Relaxed point defects in Mg3HgS4 (I-42m)

Each is one defect in a periodic cell, named by the atoms that it adds and removes. Nearby atoms may have rearranged, and its site needn't be the most stable one. Unless it was free, the lattice is the bulk crystal's, which may come from another functional.

Mg in place of one S atom (Hg6Mg19S23, charge +4), loosely relaxed in r2SCAN+rVV10:
48
Lattice="2.8525 -8.5576 -5.7008 2.8525 8.5576 -5.7008 8.5576 -2.8525 5.7008" pbc="T T T"
Mg 5.695 -2.975 -8.563
S 7.03 -4.463 -7.21
S 9.91 -1.581 -7.245
S 4.354 -1.421 -7.248
S 4.556 4.167 -7.137
Mg 11.339 -0.296 -5.859
Hg 8.562 -3.205 -5.713
Mg 5.705 -5.779 -5.639
Mg 5.462 5.894 -5.624
Mg 5.476 -0.271 -5.528
Hg 9.086 2.908 -4.974
S 7.031 4.219 -4.471
S 7.328 -1.253 -4.429
S 12.749 -1.475 -4.281
S 7.143 -7.131 -4.224
S 4.303 1.286 -4.222
S 4.124 7.168 -4.193
S 9.999 -4.452 -4.11
S 4.438 -4.314 -4.055
S 10.411 1.172 -4.049
Mg 2.111 -4.994 -3.803
Mg 5.932 -8.843 -3.16
Mg 6.021 -2.628 -3.014
Mg 11.382 -2.891 -2.875
Mg 5.676 2.761 -2.881
Mg 8.511 5.617 -2.917
Mg 2.87 -0.094 -2.803
Mg 8.644 -0.028 -2.778
Mg 8.556 -5.835 -2.725
Mg 11.502 2.849 -2.555
Mg 4.313 -4.288 -1.492
S 4.291 -1.67 -1.463
S 9.886 -1.624 -1.46
S 1.528 1.427 -1.464
S 7.192 1.442 -1.529
S 9.806 4.131 -1.485
S 6.987 -4.345 -1.426
S 9.977 -7.31 -1.33
Hg 11.379 -5.559 -0.099
Hg 5.845 -0.04 0.007
Mg 8.528 -2.946 0.05
Hg 11.272 -0.178 0.052
Mg 8.483 2.775 0.057
S 9.929 1.413 1.44
S 7.186 -1.567 1.513
S 9.907 -4.345 1.558
Mg 8.595 -0.065 2.856
Hg 8.434 -2.804 5.467

Mg in place of one S atom (Hg6Mg19S23, charge +3, atomic moments summing to 0.5 μB), loosely relaxed in r2SCAN+rVV10:
48
Lattice="2.8525 -8.5576 -5.7008 2.8525 8.5576 -5.7008 8.5576 -2.8525 5.7008" pbc="T T T"
Mg 5.697 -2.936 -8.519
S 9.985 -1.583 -7.256
S 7.036 -4.444 -7.178
S 4.365 -1.399 -7.172
S 4.497 4.256 -7.109
Mg 11.362 -0.283 -5.818
Hg 8.607 -3.155 -5.723
Hg 8.671 2.216 -5.653
Mg 5.704 -5.767 -5.614
Mg 5.575 -0.153 -5.552
Mg 5.494 5.888 -5.519
S 7.031 4.247 -4.46
S 7.326 -1.265 -4.404
S 12.765 -1.507 -4.263
S 7.158 -7.125 -4.224
S 4.325 1.314 -4.199
S 10.028 -4.443 -4.117
S 10.369 1.191 -4.096
S 4.153 7.222 -4.116
S 4.394 -4.349 -4.016
Mg 2.089 -5.053 -3.681
Mg 5.925 -8.747 -3.033
Mg 5.98 -2.645 -3.021
Mg 8.537 5.57 -2.987
Mg 5.709 2.824 -2.891
Mg 11.389 -2.899 -2.834
Mg 2.881 -0.079 -2.8
Mg 8.676 -0.021 -2.783
Mg 8.544 -5.784 -2.732
Mg 11.431 2.889 -2.658
S 7.021 -4.271 -1.467
S 4.264 -1.67 -1.457
S 7.2 1.449 -1.53
S 1.538 1.451 -1.462
S 9.815 4.157 -1.46
S 9.963 -7.29 -1.352
Mg 4.351 -4.355 -1.383
S 9.896 -1.611 -1.427
Hg 11.383 -5.611 -0.052
Hg 5.825 -0.064 -0.036
Hg 11.318 -0.144 0.04
Mg 8.499 -2.957 0.052
Mg 8.504 2.771 0.057
S 9.925 -4.302 1.55
S 7.199 -1.532 1.51
S 9.954 1.433 1.466
Mg 8.593 -0.042 2.861
Hg 8.489 -2.83 5.491

Hg in place of one S atom (Hg7Mg18S23, charge -2), relaxed in r2SCAN+rVV10:
48
Lattice="2.8525 -8.5576 -5.7008 2.8525 8.5576 -5.7008 8.5576 -2.8525 5.7008" pbc="T T T"
Hg 5.712 0.064 -11.289
Mg 5.806 -2.771 -8.647
S 4.64 -1.002 -7.608
S 9.975 -1.371 -7.297
S 7.039 -4.328 -7.2
S 4.199 4.588 -7.028
Hg 6.178 1.677 -6.833
Hg 8.547 -2.816 -5.764
Hg 2.87 2.833 -5.697
Mg 5.739 -5.716 -5.631
Hg 3.46 -2.753 -5.28
Mg 5.095 -0.581 -5.314
S 12.575 -1.286 -4.44
S 7.326 -7.032 -4.325
S 7.151 4.209 -4.325
S 10.009 -4.285 -4.249
S 7.066 -1.416 -4.19
S 4.505 7.247 -4.226
S 4.219 1.342 -4.073
S 10.176 1.317 -4.016
S 4.523 -5.135 -3.634
Mg 2.204 -5.251 -3.185
Mg 5.814 -8.258 -2.857
Mg 5.621 -3.041 -2.911
Mg 11.368 -2.761 -2.93
Mg 5.746 2.883 -2.887
Mg 8.481 5.662 -2.929
Mg 8.579 -0.014 -2.843
Mg 8.615 -5.615 -2.741
Mg 2.698 -0.011 -2.721
Mg 11.223 3.031 -2.736
S 7.278 -4.053 -1.461
S 4.242 -1.506 -1.536
S 7.214 1.492 -1.496
S 9.937 -1.486 -1.415
S 1.443 1.575 -1.399
S 10.034 -6.996 -1.323
S 9.795 4.355 -1.338
Hg 6.137 -6.468 -0.793
Mg 8.404 -8.389 -0.176
Hg 5.782 -0.099 -0.074
Mg 8.522 2.852 0.049
Mg 2.99 -2.827 0.077
Mg 8.555 -2.816 0.108
S 9.945 1.516 1.501
S 9.777 -4.155 1.636
S 7.198 -1.419 1.574
Mg 8.513 0.135 2.96

One Hg vacancy (Hg11Mg36S48, charge -2), relaxed in r2SCAN+rVV10:
95
Lattice="-8.5576 -8.5576 -5.7008 8.5576 -8.5576 -5.7008 5.7051 -5.7051 11.4015" pbc="T T T"
S -1.415 -15.693 -9.973
Mg -0.045 -14.326 -8.619
S 1.372 -15.747 -7.18
S -1.342 -12.778 -7.182
S 4.356 -12.761 -7.157
Mg 0.002 -17.116 -5.722
Hg 2.854 -14.27 -5.735
Hg -2.859 -14.249 -5.726
Mg 0.004 -11.411 -5.698
Mg -5.776 -11.336 -5.656
Mg 5.786 -11.329 -5.744
Hg -2.915 -8.557 -5.696
Hg 2.908 -8.554 -5.698
S -7.129 -9.982 -4.282
S 4.338 -15.746 -4.215
S 1.37 -12.777 -4.211
S 7.067 -12.774 -4.212
S 4.345 -10.052 -4.206
S -1.369 -10.035 -4.226
S -4.339 -7.054 -4.206
S 1.376 -7.077 -4.225
Mg -0.005 -14.263 -2.85
Mg 5.713 -14.257 -2.852
Mg -2.871 -11.403 -2.857
Mg 8.616 -11.344 -2.925
Mg -5.771 -8.61 -2.923
Mg 5.775 -8.502 -2.918
Mg -2.853 -5.687 -2.851
Mg 2.857 -17.13 -2.848
Mg 2.862 -11.405 -2.848
Mg -0.002 -8.551 -2.849
Mg 2.872 -5.702 -2.848
S 4.219 -18.606 -1.486
S 1.485 -15.632 -1.483
S 7.186 -15.633 -1.469
S -1.492 -12.89 -1.479
S 4.22 -12.899 -1.464
S -4.222 -9.906 -1.486
S 1.478 -9.928 -1.469
S 7.19 -9.93 -1.482
S -1.479 -7.18 -1.472
S 4.225 -7.21 -1.479
S 1.505 -4.219 -1.492
Mg 2.94 -20.048 0.049
Hg 5.716 -17.17 0.005
Hg -0.002 -17.109 0.045
Mg 2.851 -14.272 0.008
Mg 8.565 -14.262 0.002
Hg -0.01 -11.412 0.033
Hg 5.727 -11.389 -0.01
Mg -2.857 -8.556 -0.003
Mg 2.853 -8.552 0.003
Hg 0.005 -5.653 -0.005
S 1.506 -18.617 1.461
S 7.212 -18.602 1.498
S -1.487 -15.625 1.48
S 4.232 -15.639 1.476
S 9.929 -15.611 1.488
S -4.224 -12.887 1.478
S 1.486 -12.907 1.481
S 7.187 -12.898 1.486
S -1.499 -9.919 1.482
S 4.206 -9.93 1.491
S 9.925 -9.924 1.465
S 1.476 -7.191 1.479
S 7.188 -7.192 1.472
S 4.217 -4.218 1.46
Mg 2.846 -5.689 2.845
Mg 2.855 -17.13 2.853
Mg 8.575 -17.115 2.854
Mg 5.703 -14.267 2.861
Mg 11.48 -14.314 2.92
Mg -0.062 -14.211 2.92
Mg -2.796 -11.477 2.918
Mg 2.834 -11.417 2.868
Mg 8.571 -11.409 2.854
Mg -0.002 -8.568 2.859
Mg 5.701 -8.552 2.853
S 1.37 -15.762 4.208
S 7.082 -15.74 4.235
S 4.334 -12.783 4.237
S 10.053 -12.765 4.214
S 1.365 -10.042 4.244
S 7.075 -10.039 4.219
S 4.332 -7.064 4.223
S 1.349 -4.335 4.215
S -1.419 -12.834 4.274
Mg -0.072 -11.482 5.657
Mg 5.707 -11.404 5.707
Hg 2.844 -8.561 5.727
Mg 5.7 -5.702 5.719
Hg 2.872 -2.872 5.685
S 4.356 -10.035 7.185
Mg 5.657 -8.491 8.626
S 4.286 -7.126 9.979
